Relaxed structures: Fm-3m ZrN(100) on Pm-3m LaSn3(100)

9 cells of ZrN(100) on 4 of LaSn3(100), with [01-1] along [010]; the film is strained by −1.6% and −1.6% in the plane and +0.7% along its normal. The learned potential PET-MAD placed the film on the substrate, for up to three pairs of terminations. DFT then relaxed up to 6 Å on each side of the interface, with the rest of the substrate held and the rest of the film rigid, and the same atoms of each slab alone.

The interface (12 La, 54 N, 36 Sn and 54 Zr atoms), relaxed in r2SCAN+rVV10:
156
Lattice="9.5623 0 0 0 9.5623 0 0 0 40.32" pbc="T T F"
La 4.77 0.001 7.011
La 9.551 0.001 7.011
Sn 2.377 2.389 7.009
Sn 7.159 2.389 7.009
La 4.77 4.783 7.011
La 9.551 4.783 7.011
Sn 2.377 7.17 7.009
Sn 7.159 7.17 7.009
Sn 2.391 0.004 9.266
Sn 7.172 0.004 9.266
Sn 0.001 2.393 9.268
Sn 4.782 2.393 9.268
Sn 2.391 4.785 9.266
Sn 7.172 4.785 9.266
Sn 0.001 7.175 9.268
Sn 4.782 7.175 9.268
La 0 0 11.605
La 4.781 0 11.605
Sn 2.391 2.391 11.605
Sn 7.172 2.391 11.605
La 0 4.781 11.605
La 4.781 4.781 11.605
Sn 2.391 7.172 11.605
Sn 7.172 7.172 11.605
Sn 2.391 0 13.995
Sn 7.172 0 13.995
Sn 0 2.391 13.995
Sn 4.781 2.391 13.995
Sn 2.391 4.781 13.995
Sn 7.172 4.781 13.995
Sn 0 7.172 13.995
Sn 4.781 7.172 13.995
Sn 2.388 2.392 16.232
Sn 7.17 2.392 16.318
Sn 2.389 7.173 16.318
La 0.01 0.013 16.356
La 4.768 0.013 16.358
La 0.01 4.771 16.355
La 4.768 4.771 16.357
Sn 7.169 7.173 16.622
Sn 2.387 0.158 18.795
Sn 0.145 2.392 18.794
Sn 4.62 2.392 18.796
Sn 2.386 4.633 18.795
Sn 7.169 4.838 18.874
Sn 4.827 7.174 18.873
Sn 9.503 7.174 18.874
Sn 7.169 9.515 18.873
Zr 2.377 2.399 21.246
Zr 5.585 5.607 21.602
Zr 8.731 5.607 21.603
Zr 5.585 8.753 21.601
Zr 8.731 8.754 21.603
Zr 5.543 2.399 21.741
Zr 8.773 2.399 21.739
Zr 2.377 5.565 21.739
Zr 2.377 8.795 21.741
N 0.785 0.807 21.832
N 3.968 0.808 21.833
N 7.157 0.843 21.847
N 0.785 3.991 21.831
N 3.968 3.99 21.833
N 7.157 3.955 21.848
N 0.821 7.181 21.848
N 3.932 7.181 21.847
N 7.158 7.18 21.821
N 2.377 2.399 24.017
N 5.572 2.399 23.995
N 8.743 2.399 23.994
N 2.377 5.595 23.995
N 5.559 5.581 23.953
N 8.757 5.581 23.954
N 2.377 8.766 23.995
N 5.559 8.78 23.953
N 8.757 8.779 23.953
Zr 0.798 0.821 24.067
Zr 3.955 0.821 24.067
Zr 7.158 0.785 24.064
Zr 0.798 3.978 24.067
Zr 3.955 3.978 24.067
Zr 7.158 4.013 24.064
Zr 0.763 7.18 24.064
Zr 3.99 7.18 24.064
Zr 7.157 7.181 24.067
N 0.783 0.805 26.359
N 3.97 0.805 26.359
N 7.158 0.805 26.359
Zr 2.377 2.399 26.359
Zr 5.564 2.399 26.359
Zr 8.751 2.399 26.359
N 0.783 3.993 26.359
N 3.97 3.993 26.359
N 7.158 3.993 26.359
Zr 2.377 5.587 26.359
Zr 5.564 5.587 26.359
Zr 8.751 5.587 26.359
N 0.783 7.18 26.359
N 3.97 7.18 26.359
N 7.158 7.18 26.359
Zr 2.377 8.774 26.359
Zr 5.564 8.774 26.359
Zr 8.751 8.774 26.359
Zr 0.783 0.805 28.665
Zr 3.97 0.805 28.665
Zr 7.158 0.805 28.665
N 2.377 2.399 28.665
N 5.564 2.399 28.665
N 8.751 2.399 28.665
Zr 0.783 3.993 28.665
Zr 3.97 3.993 28.665
Zr 7.158 3.993 28.665
N 2.377 5.587 28.665
N 5.564 5.587 28.665
N 8.751 5.587 28.665
Zr 0.783 7.18 28.665
Zr 3.97 7.18 28.665
Zr 7.158 7.18 28.665
N 2.377 8.774 28.665
N 5.564 8.774 28.665
N 8.751 8.774 28.665
N 0.784 0.804 30.985
N 3.972 0.804 30.985
N 7.159 0.804 30.985
Zr 2.375 2.398 30.952
Zr 5.563 2.398 30.952
Zr 8.75 2.398 30.952
N 0.784 3.992 30.985
N 3.972 3.992 30.985
N 7.159 3.992 30.985
Zr 2.375 5.585 30.952
Zr 5.563 5.585 30.952
Zr 8.75 5.585 30.952
N 0.784 7.179 30.985
N 3.972 7.179 30.985
N 7.159 7.179 30.985
Zr 2.375 8.773 30.952
Zr 5.563 8.773 30.952
Zr 8.75 8.773 30.952
Zr 0.784 0.806 33.151
Zr 3.971 0.806 33.151
Zr 7.159 0.806 33.151
Zr 0.784 3.993 33.151
Zr 3.971 3.993 33.151
Zr 7.159 3.993 33.151
Zr 0.784 7.18 33.151
Zr 3.971 7.18 33.151
Zr 7.159 7.18 33.151
N 2.38 2.4 33.368
N 5.567 2.4 33.368
N 8.755 2.4 33.368
N 2.38 5.587 33.368
N 5.567 5.587 33.368
N 8.755 5.587 33.368
N 2.38 8.775 33.368
N 5.567 8.775 33.368
N 8.755 8.775 33.368

The strained slab of Fm-3m ZrN(100) alone (54 N and 54 Zr atoms), relaxed in r2SCAN+rVV10:
108
Lattice="9.5623 0 0 0 9.5623 0 0 0 25.6" pbc="T T F"
N 0.781 0.807 6.996
N 3.969 0.807 6.996
N 7.156 0.807 6.996
N 0.781 3.995 6.996
N 3.969 3.995 6.996
N 7.156 3.995 6.996
N 0.781 7.182 6.996
N 3.969 7.182 6.996
N 7.156 7.182 6.996
Zr 2.375 2.401 7.171
Zr 5.562 2.401 7.171
Zr 8.75 2.401 7.171
Zr 2.375 5.588 7.171
Zr 5.562 5.588 7.171
Zr 8.75 5.589 7.171
Zr 2.375 8.776 7.171
Zr 5.562 8.776 7.171
Zr 8.75 8.776 7.171
N 2.375 2.401 9.338
N 5.563 2.401 9.338
N 8.749 2.401 9.338
N 2.375 5.589 9.338
N 5.562 5.588 9.338
N 8.75 5.588 9.338
N 2.375 8.776 9.338
N 5.562 8.776 9.338
N 8.75 8.776 9.338
Zr 0.781 0.807 9.387
Zr 3.968 0.808 9.387
Zr 7.156 0.807 9.387
Zr 0.781 3.995 9.387
Zr 3.969 3.995 9.387
Zr 7.156 3.995 9.387
Zr 0.781 7.182 9.387
Zr 3.969 7.182 9.387
Zr 7.156 7.182 9.387
N 0.781 0.807 11.647
N 3.969 0.807 11.647
N 7.156 0.807 11.647
Zr 2.375 2.401 11.647
Zr 5.562 2.401 11.647
Zr 8.75 2.401 11.647
N 0.781 3.995 11.647
N 3.969 3.995 11.647
N 7.156 3.995 11.647
Zr 2.375 5.589 11.647
Zr 5.562 5.589 11.647
Zr 8.75 5.589 11.647
N 0.781 7.182 11.647
N 3.969 7.182 11.647
N 7.156 7.182 11.647
Zr 2.375 8.776 11.647
Zr 5.562 8.776 11.647
Zr 8.75 8.776 11.647
Zr 0.781 0.807 13.953
Zr 3.969 0.807 13.953
Zr 7.156 0.807 13.953
N 2.375 2.401 13.953
N 5.562 2.401 13.953
N 8.75 2.401 13.953
Zr 0.781 3.995 13.953
Zr 3.969 3.995 13.953
Zr 7.156 3.995 13.953
N 2.375 5.589 13.953
N 5.562 5.589 13.953
N 8.75 5.589 13.953
Zr 0.781 7.182 13.953
Zr 3.969 7.182 13.953
Zr 7.156 7.182 13.953
N 2.375 8.776 13.953
N 5.562 8.776 13.953
N 8.75 8.776 13.953
Zr 2.374 2.4 16.24
Zr 5.561 2.4 16.24
Zr 8.749 2.4 16.24
Zr 2.374 5.587 16.24
Zr 5.561 5.587 16.24
Zr 8.749 5.587 16.24
Zr 2.374 8.774 16.24
Zr 5.561 8.774 16.24
Zr 8.749 8.774 16.24
N 0.782 0.806 16.273
N 3.97 0.806 16.273
N 7.157 0.806 16.273
N 0.782 3.994 16.273
N 3.97 3.994 16.273
N 7.157 3.994 16.273
N 0.782 7.181 16.273
N 3.97 7.181 16.273
N 7.157 7.181 16.273
Zr 0.782 0.807 18.439
Zr 3.969 0.807 18.439
Zr 7.157 0.807 18.439
Zr 0.782 3.995 18.439
Zr 3.969 3.995 18.439
Zr 7.157 3.995 18.439
Zr 0.782 7.182 18.439
Zr 3.969 7.182 18.439
Zr 7.157 7.182 18.439
N 2.378 2.402 18.656
N 5.565 2.402 18.656
N 8.753 2.402 18.656
N 2.378 5.589 18.656
N 5.565 5.589 18.656
N 8.753 5.589 18.656
N 2.378 8.777 18.656
N 5.565 8.777 18.656
N 8.753 8.777 18.656

The interface (12 La, 54 N, 36 Sn and 54 Zr atoms), relaxed in r2SCAN+rVV10:
156
Lattice="9.5623 0 0 0 9.5623 0 0 0 40.32" pbc="T T F"
Sn 4.775 2.398 6.884
Sn 9.556 2.398 6.884
Sn 2.395 4.755 6.878
Sn 7.176 4.755 6.878
Sn 4.775 7.18 6.884
Sn 9.556 7.18 6.884
Sn 2.395 9.536 6.878
Sn 7.176 9.536 6.878
Sn 2.393 2.389 9.001
Sn 7.174 2.389 9.001
Sn 2.393 7.17 9.001
Sn 7.174 7.17 9.001
La 4.778 0 9.5
La 9.559 0 9.5
La 4.778 4.781 9.5
La 9.559 4.781 9.5
Sn 2.391 0 11.749
Sn 7.172 0 11.749
Sn 0 2.391 11.749
Sn 4.781 2.391 11.749
Sn 2.391 4.781 11.749
Sn 7.172 4.781 11.749
Sn 0 7.172 11.749
Sn 4.781 7.172 11.749
La 0 0 14.139
La 4.781 0 14.139
Sn 2.391 2.391 14.139
Sn 7.172 2.391 14.139
La 0 4.781 14.139
La 4.781 4.781 14.139
Sn 2.391 7.172 14.139
Sn 7.172 7.172 14.139
Sn 7.167 0.075 16.451
Sn 7.167 4.7 16.453
Sn 0.075 7.178 16.453
Sn 4.702 7.177 16.453
Sn 2.389 0.054 16.591
Sn 0.061 2.391 16.583
Sn 4.719 2.391 16.588
Sn 2.389 4.715 16.581
Sn 7.169 7.174 18.492
La 4.887 4.906 18.747
La 9.446 4.902 18.741
La 9.435 9.456 18.749
La 4.898 9.453 18.754
Sn 7.166 2.403 18.908
Sn 2.383 7.18 18.908
Sn 2.378 2.405 19.448
Zr 7.154 7.194 21.501
Zr 7.154 0.84 21.74
Zr 7.154 3.987 21.741
N 5.535 5.575 21.698
N 8.773 5.575 21.701
Zr 0.799 7.194 21.741
Zr 3.946 7.194 21.739
N 5.535 8.813 21.694
N 8.773 8.813 21.697
Zr 0.799 0.841 21.889
Zr 3.945 0.84 21.888
N 5.538 2.414 21.933
N 8.768 2.414 21.933
Zr 0.799 3.986 21.89
Zr 3.944 3.986 21.889
N 2.372 5.58 21.932
N 2.372 8.81 21.933
N 2.372 2.413 21.969
N 7.153 0.808 24.033
N 7.153 4.019 24.032
N 0.766 7.195 24.032
N 3.978 7.195 24.033
N 7.153 7.195 23.997
N 0.769 0.81 24.088
N 3.976 0.81 24.088
Zr 5.589 2.413 24.149
Zr 8.717 2.413 24.15
N 0.769 4.017 24.088
N 3.975 4.017 24.088
Zr 2.372 5.631 24.149
Zr 5.58 5.622 24.101
Zr 8.726 5.622 24.102
Zr 2.372 8.759 24.149
Zr 5.58 8.768 24.1
Zr 8.726 8.767 24.101
Zr 2.373 2.413 24.197
Zr 0.778 0.82 26.415
Zr 3.966 0.82 26.415
Zr 7.153 0.82 26.415
N 2.372 2.414 26.415
N 5.559 2.414 26.415
N 8.747 2.414 26.415
Zr 0.778 4.007 26.415
Zr 3.966 4.007 26.415
Zr 7.153 4.007 26.415
N 2.372 5.601 26.415
N 5.559 5.601 26.415
N 8.747 5.601 26.415
Zr 0.778 7.195 26.415
Zr 3.966 7.195 26.415
Zr 7.153 7.195 26.415
N 2.372 8.789 26.415
N 5.559 8.789 26.415
N 8.747 8.789 26.415
N 0.778 0.82 28.721
N 3.966 0.82 28.721
N 7.153 0.82 28.721
Zr 2.372 2.414 28.721
Zr 5.559 2.414 28.721
Zr 8.747 2.414 28.721
N 0.778 4.007 28.721
N 3.966 4.007 28.721
N 7.153 4.007 28.721
Zr 2.372 5.601 28.721
Zr 5.559 5.601 28.721
Zr 8.747 5.601 28.721
N 0.778 7.195 28.721
N 3.966 7.195 28.721
N 7.153 7.195 28.721
Zr 2.372 8.789 28.721
Zr 5.559 8.789 28.721
Zr 8.747 8.789 28.721
Zr 0.777 0.818 31.008
Zr 3.965 0.818 31.008
Zr 7.152 0.818 31.008
N 2.373 2.412 31.041
N 5.561 2.412 31.041
N 8.748 2.412 31.041
Zr 0.777 4.006 31.008
Zr 3.965 4.006 31.008
Zr 7.152 4.006 31.008
N 2.373 5.6 31.041
N 5.561 5.6 31.041
N 8.748 5.6 31.041
Zr 0.777 7.193 31.008
Zr 3.965 7.193 31.008
Zr 7.152 7.193 31.008
N 2.373 8.787 31.041
N 5.561 8.787 31.041
N 8.748 8.787 31.041
Zr 2.373 2.414 33.207
Zr 5.56 2.414 33.207
Zr 8.748 2.414 33.207
Zr 2.373 5.601 33.207
Zr 5.56 5.601 33.207
Zr 8.748 5.601 33.207
Zr 2.373 8.789 33.207
Zr 5.56 8.789 33.207
Zr 8.748 8.789 33.207
N 0.781 0.821 33.424
N 3.969 0.821 33.424
N 7.156 0.821 33.424
N 0.781 4.008 33.424
N 3.969 4.008 33.424
N 7.156 4.008 33.424
N 0.781 7.196 33.424
N 3.969 7.196 33.424
N 7.156 7.196 33.424
